Relaxed structures from a DFT study of N at the (10-12)[1-210] symmetric tilt grain boundary in hcp Ru

They can include metastable forms and reference structures, such as a clean host or a free molecule. Learned potentials proposed many of the starting structures, and made any amorphous part.

A periodic cell (1 N and 128 Ru atoms), relaxed in r2SCAN with the first 24 atoms held:
129
Lattice="5.4082 6.3328 0 -5.4082 6.3328 0 0 0 25.3881" pbc="T T T"
Ru 0 1.257 0
Ru -2.704 3.847 0
Ru 0 3.847 0
Ru 2.704 3.847 0
Ru -2.704 7.59 0
Ru 0 7.59 0
Ru 2.704 7.59 0
Ru 0 10.18 0
Ru -4.056 5.699 1.309
Ru -1.352 5.699 1.309
Ru 1.352 5.699 1.309
Ru 4.056 5.699 1.309
Ru -1.352 2.967 1.952
Ru 1.352 2.968 1.952
Ru -1.352 9.3 1.952
Ru 1.352 9.3 1.952
Ru -1.352 2.967 23.436
Ru 1.352 2.968 23.436
Ru -1.352 9.3 23.436
Ru 1.352 9.3 23.436
Ru -4.056 5.699 24.079
Ru -1.352 5.699 24.079
Ru 1.352 5.699 24.079
Ru 4.056 5.699 24.079
Ru 0.001 0.971 2.913
Ru -2.704 7.303 2.914
Ru 0.001 7.305 2.908
Ru 2.704 7.305 2.908
Ru -2.704 4.725 3.437
Ru 0.001 4.722 3.435
Ru 2.704 4.723 3.435
Ru 0.001 11.057 3.437
Ru -1.354 2.731 4.523
Ru 1.352 2.731 4.521
Ru -1.35 9.064 4.522
Ru 1.352 9.067 4.521
Ru -4.056 6.473 5.012
Ru -1.352 6.474 5.008
Ru 1.353 6.476 5.005
Ru 4.057 6.474 5.007
Ru -2.704 4.456 6.064
Ru -0.004 4.459 6.053
Ru 2.71 4.458 6.053
Ru 0.002 10.789 6.064
Ru -0.002 1.854 6.604
Ru -2.7 8.187 6.604
Ru 0.001 8.189 6.609
Ru 2.705 8.189 6.608
Ru -1.352 6.175 7.644
Ru 1.353 6.187 7.629
Ru 4.058 6.175 7.644
Ru -4.054 6.178 7.655
Ru -1.349 3.589 8.148
Ru 1.354 3.584 8.109
Ru -1.35 9.922 8.147
Ru 1.354 9.924 8.154
Ru 0 1.589 9.237
Ru -2.7 7.921 9.237
Ru -0.003 7.938 9.247
Ru 2.71 7.938 9.247
Ru -0.02 5.363 9.686
Ru 2.728 5.364 9.687
Ru -2.691 5.353 9.758
Ru -0.009 11.686 9.757
Ru -1.364 3.348 10.735
Ru 1.354 3.296 10.653
Ru -1.337 9.681 10.735
Ru 1.354 9.727 10.735
Ru 1.354 6.968 11.342
Ru -4.053 6.946 11.379
Ru -1.358 6.956 11.381
Ru 4.068 6.955 11.382
N 1.353 5.012 11.659
Ru 0.002 2.463 12.691
Ru -2.692 5.061 12.696
Ru -2.7 8.795 12.692
Ru 0.013 8.802 12.69
Ru 2.698 8.801 12.69
Ru -0.005 11.394 12.698
Ru -0.079 5.052 12.979
Ru 2.789 5.052 12.977
Ru -4.054 6.961 14.015
Ru -1.372 7.014 14.044
Ru 4.081 7.014 14.044
Ru 1.355 7.054 14.096
Ru 1.354 3.33 14.666
Ru -1.348 3.357 14.668
Ru -1.351 9.69 14.669
Ru 1.355 9.691 14.661
Ru 0.002 5.342 15.64
Ru 2.706 5.342 15.639
Ru -2.703 5.355 15.631
Ru 0.004 11.687 15.63
Ru 0.001 1.595 16.16
Ru -2.701 7.927 16.16
Ru 0.003 7.932 16.181
Ru 2.705 7.931 16.181
Ru -1.349 3.596 17.239
Ru 1.353 3.599 17.243
Ru -1.352 9.928 17.24
Ru 1.353 9.935 17.247
Ru -4.055 6.182 17.732
Ru -1.353 6.185 17.737
Ru 4.06 6.186 17.737
Ru 1.354 6.196 17.756
Ru 0.003 1.866 18.788
Ru -2.704 8.199 18.788
Ru -0.002 8.194 18.79
Ru 2.709 8.194 18.79
Ru -2.704 4.459 19.323
Ru 0.002 4.464 19.326
Ru 2.704 4.464 19.326
Ru 0.002 10.792 19.324
Ru -4.056 6.481 20.378
Ru -1.353 6.475 20.375
Ru 1.353 6.476 20.381
Ru 4.058 6.475 20.375
Ru -1.351 2.735 20.867
Ru 1.353 2.735 20.865
Ru -1.351 9.068 20.867
Ru 1.353 9.068 20.867
Ru -2.703 4.723 21.95
Ru 0.002 11.057 21.95
Ru 0 4.726 21.951
Ru 2.706 4.726 21.951
Ru 0.001 0.973 22.477
Ru -2.704 7.306 22.477
Ru 0 7.305 22.476
Ru 2.705 7.305 22.476

A periodic cell (1 N and 128 Ru atoms), relaxed in r2SCAN with the first 24 atoms held:
129
Lattice="5.4082 6.3328 0 -5.4082 6.3328 0 0 0 25.3881" pbc="T T T"
Ru 0 1.257 0
Ru -2.704 3.847 0
Ru 0 3.847 0
Ru 2.704 3.847 0
Ru -2.704 7.59 0
Ru 0 7.59 0
Ru 2.704 7.59 0
Ru 0 10.18 0
Ru -4.056 5.699 1.309
Ru -1.352 5.699 1.309
Ru 1.352 5.699 1.309
Ru 4.056 5.699 1.309
Ru -1.352 2.967 1.952
Ru 1.352 2.968 1.952
Ru -1.352 9.3 1.952
Ru 1.352 9.3 1.952
Ru -1.352 2.967 23.436
Ru 1.352 2.968 23.436
Ru -1.352 9.3 23.436
Ru 1.352 9.3 23.436
Ru -4.056 5.699 24.079
Ru -1.352 5.699 24.079
Ru 1.352 5.699 24.079
Ru 4.056 5.699 24.079
Ru 0 0.972 2.913
Ru -2.704 7.304 2.913
Ru 0 7.305 2.912
Ru 2.704 7.305 2.912
Ru -2.703 4.725 3.438
Ru 0 4.725 3.436
Ru 2.705 4.725 3.436
Ru 0 11.057 3.438
Ru -1.352 2.733 4.523
Ru 1.352 2.733 4.523
Ru -1.353 9.066 4.523
Ru 1.352 9.067 4.52
Ru -4.056 6.478 5.011
Ru -1.353 6.477 5.014
Ru 1.352 6.477 5.012
Ru 4.058 6.477 5.014
Ru -2.706 4.463 6.064
Ru -0.001 4.464 6.056
Ru 2.707 4.464 6.056
Ru 0.004 10.795 6.064
Ru 0.001 1.86 6.604
Ru -2.704 8.194 6.604
Ru 0.003 8.195 6.606
Ru 2.703 8.194 6.606
Ru -4.055 6.178 7.653
Ru -1.347 6.178 7.653
Ru 1.353 6.183 7.653
Ru 4.053 6.178 7.653
Ru -1.355 3.594 8.138
Ru 1.354 3.601 8.142
Ru -1.345 9.927 8.137
Ru 1.354 9.929 8.153
Ru 0.008 1.608 9.226
Ru -2.71 7.941 9.226
Ru -0.001 7.927 9.233
Ru 2.708 7.927 9.232
Ru 0.008 5.352 9.749
Ru 2.697 5.352 9.749
Ru -2.707 5.36 9.759
Ru 0.005 11.693 9.759
Ru 1.353 3.28 10.678
Ru -1.379 3.363 10.696
Ru -1.324 9.696 10.695
Ru 1.353 9.696 10.749
Ru -4.054 6.956 11.371
Ru -1.351 6.985 11.371
Ru 1.355 7.016 11.353
Ru 4.061 6.985 11.371
Ru -0.109 2.469 12.695
N 1.353 3.869 12.688
Ru -2.697 5.082 12.694
Ru -0.131 5.165 12.694
Ru 2.838 5.165 12.694
Ru -2.591 8.803 12.695
Ru -0.034 8.831 12.694
Ru 2.742 8.829 12.694
Ru -0.002 11.416 12.693
Ru -4.054 6.955 14.017
Ru -1.352 6.985 14.017
Ru 1.354 7.015 14.036
Ru 4.06 6.984 14.017
Ru 1.354 9.697 14.639
Ru 1.354 3.284 14.708
Ru -1.378 3.364 14.693
Ru -1.323 9.697 14.693
Ru -2.706 5.361 15.63
Ru 0.009 5.352 15.641
Ru 2.698 5.352 15.641
Ru 0.005 11.694 15.631
Ru 0.009 1.609 16.16
Ru -2.711 7.943 16.16
Ru -0.001 7.928 16.154
Ru 2.708 7.928 16.155
Ru 1.353 3.602 17.245
Ru 1.353 9.929 17.235
Ru -1.356 3.594 17.251
Ru -1.346 9.927 17.251
Ru -4.055 6.181 17.736
Ru -1.347 6.18 17.736
Ru 1.353 6.185 17.735
Ru 4.053 6.181 17.736
Ru 0.002 1.861 18.785
Ru -2.703 8.194 18.785
Ru 0.003 8.195 18.784
Ru 2.704 8.195 18.784
Ru -2.707 4.463 19.323
Ru -0.001 4.465 19.33
Ru 2.707 4.464 19.331
Ru 0.004 10.796 19.323
Ru -4.056 6.477 20.376
Ru -1.353 6.476 20.374
Ru 1.353 6.476 20.376
Ru 4.058 6.476 20.374
Ru -1.351 2.734 20.865
Ru 1.353 2.734 20.865
Ru -1.351 9.066 20.865
Ru 1.353 9.067 20.867
Ru -2.703 4.725 21.951
Ru 0.001 4.725 21.953
Ru 2.705 4.725 21.953
Ru 0 11.058 21.951
Ru 0 0.972 22.474
Ru -2.704 7.304 22.474
Ru 0.001 7.305 22.475
Ru 2.703 7.305 22.475

A periodic cell (1 N and 128 Ru atoms), relaxed in r2SCAN with the first 24 atoms held:
129
Lattice="5.4082 6.3328 0 -5.4082 6.3328 0 0 0 25.3881" pbc="T T T"
Ru 0 1.257 0
Ru -2.704 3.847 0
Ru 0 3.847 0
Ru 2.704 3.847 0
Ru -2.704 7.59 0
Ru 0 7.59 0
Ru 2.704 7.59 0
Ru 0 10.18 0
Ru -4.056 5.699 1.309
Ru -1.352 5.699 1.309
Ru 1.352 5.699 1.309
Ru 4.056 5.699 1.309
Ru -1.352 2.967 1.952
Ru 1.352 2.968 1.952
Ru -1.352 9.3 1.952
Ru 1.352 9.3 1.952
Ru -1.352 2.967 23.436
Ru 1.352 2.968 23.436
Ru -1.352 9.3 23.436
Ru 1.352 9.3 23.436
Ru -4.056 5.699 24.079
Ru -1.352 5.699 24.079
Ru 1.352 5.699 24.079
Ru 4.056 5.699 24.079
Ru 0.001 0.978 2.905
Ru -2.705 7.308 2.909
Ru 0 7.309 2.904
Ru 2.705 7.307 2.909
Ru -2.704 4.729 3.433
Ru 0.001 4.731 3.433
Ru 2.705 4.729 3.433
Ru 0.001 11.059 3.44
Ru -1.349 2.74 4.52
Ru 1.349 2.74 4.519
Ru -1.353 9.074 4.516
Ru 1.352 9.074 4.516
Ru -4.057 6.484 5.012
Ru -1.353 6.485 5.005
Ru 1.354 6.485 5.004
Ru 4.057 6.485 5.011
Ru -2.703 4.471 6.058
Ru 0.001 4.476 6.053
Ru 2.705 4.471 6.058
Ru 0.001 10.809 6.054
Ru 0.001 1.875 6.601
Ru -2.704 8.213 6.585
Ru 0.001 8.205 6.59
Ru 2.706 8.213 6.585
Ru -4.058 6.197 7.649
Ru -1.361 6.202 7.628
Ru 1.363 6.201 7.628
Ru 4.059 6.198 7.65
Ru -1.352 3.607 8.145
Ru 1.356 3.607 8.145
Ru -1.355 9.949 8.146
Ru 1.359 9.949 8.147
Ru 0.002 1.617 9.236
Ru -2.724 7.947 9.223
Ru 2.727 7.947 9.223
Ru 0.002 7.975 9.182
Ru 0.002 5.324 9.641
Ru -2.712 5.35 9.742
Ru 2.715 5.35 9.743
Ru 0.002 11.703 9.757
Ru -1.36 3.334 10.731
Ru 1.362 3.334 10.73
Ru -1.354 9.71 10.747
Ru 1.356 9.71 10.748
Ru -1.442 7.1 11.307
Ru 1.447 7.101 11.307
Ru -4.035 6.945 11.391
Ru 4.04 6.945 11.392
N 0.003 5.851 11.482
Ru 0.003 2.416 12.71
Ru -2.712 5.056 12.725
Ru 2.719 5.056 12.726
Ru -2.706 8.817 12.712
Ru 0.003 8.828 12.712
Ru 2.711 8.817 12.712
Ru 0.003 11.414 12.696
Ru 0.003 4.895 13.102
Ru -4.04 6.942 14.02
Ru 4.044 6.942 14.02
Ru -1.365 6.997 14.068
Ru 1.369 6.998 14.069
Ru -1.343 3.323 14.698
Ru 1.347 3.323 14.699
Ru -1.357 9.671 14.673
Ru 1.361 9.671 14.673
Ru -2.699 5.332 15.643
Ru 2.703 5.332 15.643
Ru 0.002 11.668 15.628
Ru 0.001 5.333 15.679
Ru 0.002 1.573 16.167
Ru -2.693 7.898 16.172
Ru 0.002 7.917 16.172
Ru 2.696 7.898 16.172
Ru -1.351 3.571 17.254
Ru 1.353 3.57 17.255
Ru -1.349 9.911 17.25
Ru 1.351 9.911 17.251
Ru -4.056 6.166 17.738
Ru 4.059 6.166 17.738
Ru -1.358 6.172 17.756
Ru 1.36 6.172 17.756
Ru 0.001 1.849 18.791
Ru -2.704 8.183 18.796
Ru 0.001 8.181 18.793
Ru 2.708 8.183 18.796
Ru -2.704 4.45 19.329
Ru 2.705 4.45 19.329
Ru 0.001 4.454 19.333
Ru 0.001 10.785 19.33
Ru -4.055 6.467 20.38
Ru -1.351 6.465 20.383
Ru 1.352 6.465 20.383
Ru 4.056 6.467 20.38
Ru -1.351 2.725 20.868
Ru 1.353 2.724 20.868
Ru -1.351 9.06 20.87
Ru 1.353 9.059 20.87
Ru -2.704 4.719 21.953
Ru 0.001 4.72 21.954
Ru 2.705 4.719 21.953
Ru 0.001 11.051 21.951
Ru 0.001 0.97 22.477
Ru -2.705 7.302 22.477
Ru 0 7.303 22.479
Ru 2.705 7.302 22.477

A periodic cell (1 N and 128 Ru atoms), relaxed in r2SCAN with the first 24 atoms held:
129
Lattice="5.4082 6.3328 0 -5.4082 6.3328 0 0 0 25.3881" pbc="T T T"
Ru 0 1.257 0
Ru -2.704 3.847 0
Ru 0 3.847 0
Ru 2.704 3.847 0
Ru -2.704 7.59 0
Ru 0 7.59 0
Ru 2.704 7.59 0
Ru 0 10.18 0
Ru -4.056 5.699 1.309
Ru -1.352 5.699 1.309
Ru 1.352 5.699 1.309
Ru 4.056 5.699 1.309
Ru -1.352 2.967 1.952
Ru 1.352 2.968 1.952
Ru -1.352 9.3 1.952
Ru 1.352 9.3 1.952
Ru -1.352 2.967 23.436
Ru 1.352 2.968 23.436
Ru -1.352 9.3 23.436
Ru 1.352 9.3 23.436
Ru -4.056 5.699 24.079
Ru -1.352 5.699 24.079
Ru 1.352 5.699 24.079
Ru 4.056 5.699 24.079
Ru 0.001 0.987 2.904
Ru -2.704 7.32 2.904
Ru 0.003 7.319 2.906
Ru 2.703 7.319 2.906
Ru -2.704 4.749 3.435
Ru -0.001 4.747 3.436
Ru 2.706 4.747 3.435
Ru 0.002 11.082 3.434
Ru -1.354 2.767 4.522
Ru 1.352 2.777 4.509
Ru -1.351 9.1 4.522
Ru 1.352 9.096 4.526
Ru -4.056 6.521 5
Ru -1.351 6.514 5
Ru 1.353 6.523 5.001
Ru 4.056 6.514 5.001
Ru -2.706 4.512 6.062
Ru 0.002 4.512 6.054
Ru 2.704 4.512 6.053
Ru 0.004 10.845 6.063
Ru 0.006 1.92 6.599
Ru -2.708 8.252 6.598
Ru 0.002 8.258 6.616
Ru 2.705 8.258 6.616
Ru -4.055 6.231 7.629
Ru -1.368 6.257 7.609
Ru 1.354 6.264 7.631
Ru 4.075 6.257 7.61
Ru 1.354 3.696 8.143
Ru -1.358 3.668 8.161
Ru -1.342 10.001 8.161
Ru 1.354 9.971 8.164
Ru -0.084 1.687 9.184
Ru -2.615 8.02 9.182
Ru -0.006 8.025 9.316
Ru 2.714 8.024 9.315
Ru -2.693 5.414 9.703
Ru -0.039 5.476 9.655
Ru 2.748 5.477 9.656
Ru -0.006 11.746 9.704
N 1.355 1.892 10.439
Ru -1.349 3.478 10.769
Ru -1.355 9.811 10.768
Ru 1.354 9.792 10.759
Ru 1.353 3.74 10.911
Ru 1.354 6.794 11.45
Ru -1.327 6.785 11.477
Ru 4.036 6.785 11.476
Ru -4.054 6.668 11.563
Ru -0.002 8.717 12.649
Ru -0.019 2.385 12.682
Ru -2.679 8.717 12.682
Ru 2.712 8.716 12.65
Ru -2.683 4.958 12.902
Ru -0.006 4.972 12.91
Ru 2.715 4.971 12.911
Ru -0.015 11.291 12.903
Ru -4.055 6.92 14.108
Ru -1.349 6.919 14.082
Ru 1.354 6.929 14.076
Ru 4.056 6.918 14.082
Ru 1.354 9.566 14.648
Ru -1.343 3.234 14.655
Ru 1.354 3.238 14.659
Ru -1.356 9.566 14.654
Ru -2.701 5.246 15.639
Ru 0.003 5.251 15.64
Ru 2.704 5.251 15.64
Ru -0.001 11.579 15.639
Ru -0.002 1.516 16.184
Ru -2.699 7.848 16.184
Ru 0.003 7.85 16.179
Ru 2.704 7.85 16.18
Ru -1.352 3.531 17.245
Ru 1.353 3.534 17.247
Ru -1.351 9.863 17.245
Ru 1.353 9.864 17.244
Ru -4.055 6.121 17.744
Ru -1.35 6.124 17.745
Ru 4.057 6.124 17.745
Ru 1.353 6.127 17.75
Ru 0.002 1.81 18.798
Ru -2.704 8.144 18.798
Ru 0.001 8.144 18.797
Ru 2.705 8.144 18.797
Ru -2.703 4.415 19.325
Ru 0.002 4.416 19.328
Ru 2.704 4.416 19.328
Ru 0.001 10.747 19.325
Ru -4.056 6.438 20.377
Ru -1.352 6.436 20.375
Ru 1.352 6.437 20.377
Ru 4.057 6.436 20.375
Ru -1.351 2.701 20.868
Ru 1.353 2.702 20.869
Ru -1.352 9.034 20.868
Ru 1.353 9.034 20.868
Ru -2.704 4.701 21.95
Ru 0 4.702 21.951
Ru 2.705 4.702 21.951
Ru 0.001 11.034 21.95
Ru 0.001 0.96 22.476
Ru -2.704 7.292 22.476
Ru 0 7.292 22.475
Ru 2.705 7.292 22.476

A periodic cell (1 N and 128 Ru atoms), relaxed in r2SCAN with the first 24 atoms held:
129
Lattice="5.4082 6.3328 0 -5.4082 6.3328 0 0 0 25.3881" pbc="T T T"
Ru 0 1.257 0
Ru -2.704 3.847 0
Ru 0 3.847 0
Ru 2.704 3.847 0
Ru -2.704 7.59 0
Ru 0 7.59 0
Ru 2.704 7.59 0
Ru 0 10.18 0
Ru -4.056 5.699 1.309
Ru -1.352 5.699 1.309
Ru 1.352 5.699 1.309
Ru 4.056 5.699 1.309
Ru -1.352 2.967 1.952
Ru 1.352 2.968 1.952
Ru -1.352 9.3 1.952
Ru 1.352 9.3 1.952
Ru -1.352 2.967 23.436
Ru 1.352 2.968 23.436
Ru -1.352 9.3 23.436
Ru 1.352 9.3 23.436
Ru -4.056 5.699 24.079
Ru -1.352 5.699 24.079
Ru 1.352 5.699 24.079
Ru 4.056 5.699 24.079
Ru 0 0.97 2.912
Ru -2.704 7.304 2.908
Ru 0 7.304 2.906
Ru 2.705 7.304 2.908
Ru -2.705 4.72 3.436
Ru 0 4.72 3.435
Ru 2.705 4.72 3.435
Ru 0.001 11.054 3.436
Ru -1.354 2.726 4.517
Ru 1.353 2.726 4.517
Ru -1.35 9.06 4.519
Ru 1.349 9.059 4.519
Ru -4.055 6.468 5.008
Ru -1.352 6.466 5.002
Ru 1.352 6.465 5.002
Ru 4.055 6.468 5.008
Ru 0 4.453 6.05
Ru -2.704 4.451 6.053
Ru 2.704 4.451 6.053
Ru 0 10.783 6.059
Ru 0 1.852 6.595
Ru -2.704 8.186 6.593
Ru 0.001 8.182 6.601
Ru 2.704 8.186 6.594
Ru -1.371 6.171 7.623
Ru 1.372 6.17 7.624
Ru -4.063 6.17 7.655
Ru 4.064 6.171 7.655
Ru -1.36 3.569 8.118
Ru 1.362 3.568 8.117
Ru -1.35 9.915 8.147
Ru 1.353 9.915 8.147
Ru 0.001 1.562 9.213
Ru -2.688 7.883 9.202
Ru 0 7.926 9.242
Ru 2.69 7.884 9.203
Ru -2.722 5.354 9.747
Ru 0 5.388 9.671
Ru 2.722 5.354 9.748
Ru 0 11.658 9.781
Ru -1.438 3.292 10.699
Ru 1.437 3.289 10.697
Ru -1.362 9.67 10.735
Ru 1.361 9.671 10.735
N 0.002 4.397 11.347
Ru -4.042 6.965 11.373
Ru -1.351 6.984 11.394
Ru 1.354 6.984 11.394
Ru 4.045 6.965 11.374
Ru 0.002 2.493 12.71
Ru -2.706 5.093 12.729
Ru 2.709 5.094 12.728
Ru -2.697 8.824 12.723
Ru 0.001 8.835 12.701
Ru 2.698 8.823 12.723
Ru 0.002 11.42 12.687
Ru 0.001 5.195 13.053
Ru -4.063 6.986 14.004
Ru 4.065 6.985 14.004
Ru -1.379 7.041 14.077
Ru 1.38 7.042 14.076
Ru -1.354 3.377 14.683
Ru 1.354 3.376 14.684
Ru -1.35 9.716 14.668
Ru 1.35 9.715 14.668
Ru -2.704 5.372 15.643
Ru 2.704 5.372 15.643
Ru 0 11.713 15.64
Ru 0 5.377 15.71
Ru 0 1.626 16.159
Ru -2.71 7.956 16.174
Ru 0 7.964 16.185
Ru 2.711 7.956 16.174
Ru -1.353 9.95 17.247
Ru 1.353 9.95 17.247
Ru -1.354 3.616 17.252
Ru 1.354 3.615 17.252
Ru -4.057 6.204 17.74
Ru 4.057 6.204 17.739
Ru -1.359 6.21 17.759
Ru 1.36 6.21 17.759
Ru 0 1.883 18.789
Ru -2.705 8.214 18.797
Ru 0 8.213 18.796
Ru 2.706 8.213 18.797
Ru -2.705 4.478 19.332
Ru 0 4.481 19.336
Ru 2.704 4.478 19.332
Ru 0 10.811 19.331
Ru -4.057 6.488 20.379
Ru -1.353 6.488 20.385
Ru 1.352 6.488 20.385
Ru 4.057 6.488 20.379
Ru -1.351 2.744 20.869
Ru 1.352 2.744 20.869
Ru -1.352 9.078 20.871
Ru 1.353 9.078 20.871
Ru -2.704 4.733 21.956
Ru 0.001 4.734 21.957
Ru 2.705 4.733 21.956
Ru 0.001 11.064 21.954
Ru 0 0.978 22.479
Ru -2.705 7.31 22.479
Ru 0 7.311 22.483
Ru 2.705 7.31 22.479

A periodic cell (1 N and 128 Ru atoms), relaxed in r2SCAN with the first 24 atoms held:
129
Lattice="5.4082 6.3328 0 -5.4082 6.3328 0 0 0 25.3881" pbc="T T T"
Ru 0 1.257 0
Ru -2.704 3.847 0
Ru 0 3.847 0
Ru 2.704 3.847 0
Ru -2.704 7.59 0
Ru 0 7.59 0
Ru 2.704 7.59 0
Ru 0 10.18 0
Ru -4.056 5.699 1.309
Ru -1.352 5.699 1.309
Ru 1.352 5.699 1.309
Ru 4.056 5.699 1.309
Ru -1.352 2.967 1.952
Ru 1.352 2.968 1.952
Ru -1.352 9.3 1.952
Ru 1.352 9.3 1.952
Ru -1.352 2.967 23.436
Ru 1.352 2.968 23.436
Ru -1.352 9.3 23.436
Ru 1.352 9.3 23.436
Ru -4.056 5.699 24.079
Ru -1.352 5.699 24.079
Ru 1.352 5.699 24.079
Ru 4.056 5.699 24.079
Ru 0.001 0.97 2.914
Ru -2.704 7.303 2.914
Ru -0.001 7.305 2.91
Ru 2.705 7.305 2.91
Ru -2.703 4.724 3.436
Ru 0.001 4.724 3.437
Ru 2.705 4.724 3.437
Ru 0 11.057 3.436
Ru -1.352 2.734 4.521
Ru 1.352 2.731 4.529
Ru -1.353 9.067 4.521
Ru 1.352 9.074 4.514
Ru -4.056 6.481 5.01
Ru -1.351 6.477 5.01
Ru 1.352 6.478 5.006
Ru 4.056 6.477 5.01
Ru -2.705 4.461 6.058
Ru 0.002 4.462 6.062
Ru 2.703 4.462 6.062
Ru 0.001 10.793 6.058
Ru 0.001 1.86 6.609
Ru -2.703 8.193 6.609
Ru 0 8.194 6.596
Ru 2.706 8.194 6.597
Ru -1.353 6.184 7.643
Ru 1.352 6.185 7.634
Ru 4.058 6.185 7.643
Ru -4.056 6.18 7.657
Ru 1.353 9.929 8.137
Ru -1.347 3.598 8.153
Ru 1.353 3.589 8.155
Ru -1.355 9.931 8.153
Ru -0.004 1.594 9.238
Ru -2.699 7.927 9.237
Ru -0.027 7.934 9.187
Ru 2.733 7.934 9.188
Ru -0.002 5.347 9.732
Ru 2.708 5.347 9.732
Ru -2.689 5.343 9.758
Ru -0.013 11.676 9.758
Ru -1.331 3.349 10.738
Ru 1.353 3.34 10.735
Ru -1.373 9.681 10.738
Ru 1.352 9.71 10.722
Ru 1.354 7.153 11.164
Ru -4.055 6.916 11.374
Ru -1.347 6.967 11.351
Ru 4.055 6.967 11.352
Ru 0.026 2.383 12.695
Ru -0.14 4.848 12.691
Ru 2.849 4.848 12.691
Ru -2.71 5.079 12.691
N 1.355 5.998 12.695
Ru -2.726 8.715 12.695
Ru 0.019 8.829 12.694
Ru 2.689 8.829 12.695
Ru 0.01 11.413 12.691
Ru -4.055 6.914 14.013
Ru -1.348 6.965 14.035
Ru 4.055 6.965 14.035
Ru 1.354 7.154 14.224
Ru -1.33 3.35 14.649
Ru -1.372 9.684 14.65
Ru 1.354 3.341 14.654
Ru 1.353 9.713 14.665
Ru -2.689 5.344 15.633
Ru -0.012 11.677 15.633
Ru -0.001 5.348 15.658
Ru 2.709 5.348 15.658
Ru -0.004 1.596 16.148
Ru -2.699 7.928 16.148
Ru -0.027 7.936 16.199
Ru 2.733 7.936 16.2
Ru -1.348 3.599 17.235
Ru 1.352 3.59 17.234
Ru -1.356 9.931 17.235
Ru 1.353 9.93 17.251
Ru -4.056 6.183 17.732
Ru -1.352 6.187 17.745
Ru 4.058 6.188 17.745
Ru 1.353 6.187 17.753
Ru 0.001 1.86 18.779
Ru -2.702 8.193 18.779
Ru 0 8.194 18.793
Ru 2.706 8.194 18.793
Ru -2.705 4.462 19.328
Ru 0.002 4.463 19.325
Ru 2.703 4.463 19.325
Ru 0.001 10.794 19.328
Ru -4.056 6.48 20.377
Ru -1.351 6.476 20.377
Ru 1.353 6.477 20.381
Ru 4.056 6.476 20.378
Ru -1.351 2.735 20.866
Ru 1.353 2.731 20.859
Ru -1.351 9.068 20.866
Ru 1.353 9.075 20.874
Ru -2.703 4.724 21.953
Ru 0.001 4.725 21.952
Ru 2.705 4.724 21.952
Ru 0 11.057 21.953
Ru 0.001 0.971 22.472
Ru -2.704 7.303 22.472
Ru -0.001 7.306 22.477
Ru 2.705 7.306 22.477

A periodic cell (1 N and 127 Ru atoms), relaxed in r2SCAN with the first 24 atoms held:
128
Lattice="5.4082 6.3328 0 -5.4082 6.3328 0 0 0 25.3881" pbc="T T T"
Ru 0 1.257 0
Ru -2.704 3.847 0
Ru 0 3.847 0
Ru 2.704 3.847 0
Ru -2.704 7.59 0
Ru 0 7.59 0
Ru 2.704 7.59 0
Ru 0 10.18 0
Ru -4.056 5.699 1.309
Ru -1.352 5.699 1.309
Ru 1.352 5.699 1.309
Ru 4.056 5.699 1.309
Ru -1.352 2.967 1.952
Ru 1.352 2.968 1.952
Ru -1.352 9.3 1.952
Ru 1.352 9.3 1.952
Ru -1.352 2.967 23.436
Ru 1.352 2.968 23.436
Ru -1.352 9.3 23.436
Ru 1.352 9.3 23.436
Ru -4.056 5.699 24.079
Ru -1.352 5.699 24.079
Ru 1.352 5.699 24.079
Ru 4.056 5.699 24.079
Ru 0 0.97 2.931
Ru -2.704 7.303 2.932
Ru 0.001 7.302 2.931
Ru 2.705 7.304 2.93
Ru -2.704 4.724 3.451
Ru 0.001 4.722 3.455
Ru 2.705 4.724 3.456
Ru 0 11.054 3.456
Ru -1.35 2.731 4.543
Ru 1.354 2.732 4.547
Ru -1.354 9.064 4.547
Ru 1.35 9.064 4.543
Ru -4.055 6.475 5.043
Ru -1.351 6.475 5.043
Ru 1.353 6.474 5.042
Ru 4.057 6.474 5.042
Ru -2.703 4.464 6.089
Ru 0.007 4.463 6.096
Ru 2.705 4.458 6.108
Ru -0.005 10.796 6.096
Ru 0.004 1.865 6.641
Ru -0.002 8.198 6.641
Ru 2.705 8.198 6.629
Ru -2.703 8.196 6.65
Ru -4.059 6.188 7.691
Ru -1.346 6.188 7.691
Ru 1.346 6.184 7.693
Ru 4.064 6.184 7.693
Ru -1.346 3.595 8.175
Ru 1.359 3.6 8.232
Ru -1.355 9.934 8.231
Ru 1.351 9.928 8.175
Ru 2.706 7.936 9.245
Ru 0.016 1.614 9.274
Ru -2.702 7.927 9.297
Ru -0.012 7.947 9.274
Ru 0.016 5.343 9.832
Ru -2.702 5.364 9.792
Ru 2.706 5.357 9.773
Ru -0.013 11.675 9.832
Ru -1.362 3.367 10.739
Ru 1.364 9.7 10.739
Ru 1.408 3.314 10.912
Ru -1.405 9.646 10.913
Ru -4.051 6.977 11.39
Ru -1.352 6.977 11.391
Ru 1.361 6.976 11.375
Ru 4.053 6.976 11.375
N 2.709 3.303 12.65
Ru -0.097 2.466 12.698
Ru -2.701 5.111 12.691
Ru -0.016 5.078 12.693
Ru 2.708 5.182 12.688
Ru 0.103 8.799 12.698
Ru 2.706 8.833 12.694
Ru 0.023 11.41 12.694
Ru -4.05 6.975 13.997
Ru -1.354 6.975 13.998
Ru 1.361 6.972 14.012
Ru 4.053 6.972 14.012
Ru 1.412 3.312 14.48
Ru -1.41 9.643 14.478
Ru -1.365 3.368 14.651
Ru 1.368 9.701 14.651
Ru 0.016 5.342 15.558
Ru -2.703 5.365 15.6
Ru 2.706 5.355 15.613
Ru -0.013 11.675 15.558
Ru 0.016 1.615 16.112
Ru -2.702 7.929 16.087
Ru -0.013 7.947 16.112
Ru 2.706 7.934 16.141
Ru -1.347 3.594 17.215
Ru 1.357 3.599 17.156
Ru -1.355 9.932 17.156
Ru 1.35 9.927 17.215
Ru -4.06 6.188 17.698
Ru -1.346 6.188 17.697
Ru 1.347 6.184 17.694
Ru 4.064 6.184 17.694
Ru 0.003 1.864 18.748
Ru -2.702 8.195 18.738
Ru -0.001 8.197 18.748
Ru 2.706 8.196 18.759
Ru -2.703 4.464 19.298
Ru 0.007 4.463 19.29
Ru 2.705 4.457 19.277
Ru -0.005 10.795 19.29
Ru -4.055 6.473 20.345
Ru -1.352 6.473 20.345
Ru 1.352 6.473 20.346
Ru 4.058 6.473 20.346
Ru -1.35 2.731 20.846
Ru 1.355 2.732 20.841
Ru -1.353 9.065 20.841
Ru 1.352 9.065 20.845
Ru -2.703 4.723 21.938
Ru 0.002 4.721 21.934
Ru 2.705 4.722 21.933
Ru 0 11.054 21.934
Ru 0 0.97 22.455
Ru -2.704 7.302 22.454
Ru 0.001 7.302 22.455
Ru 2.705 7.303 22.456
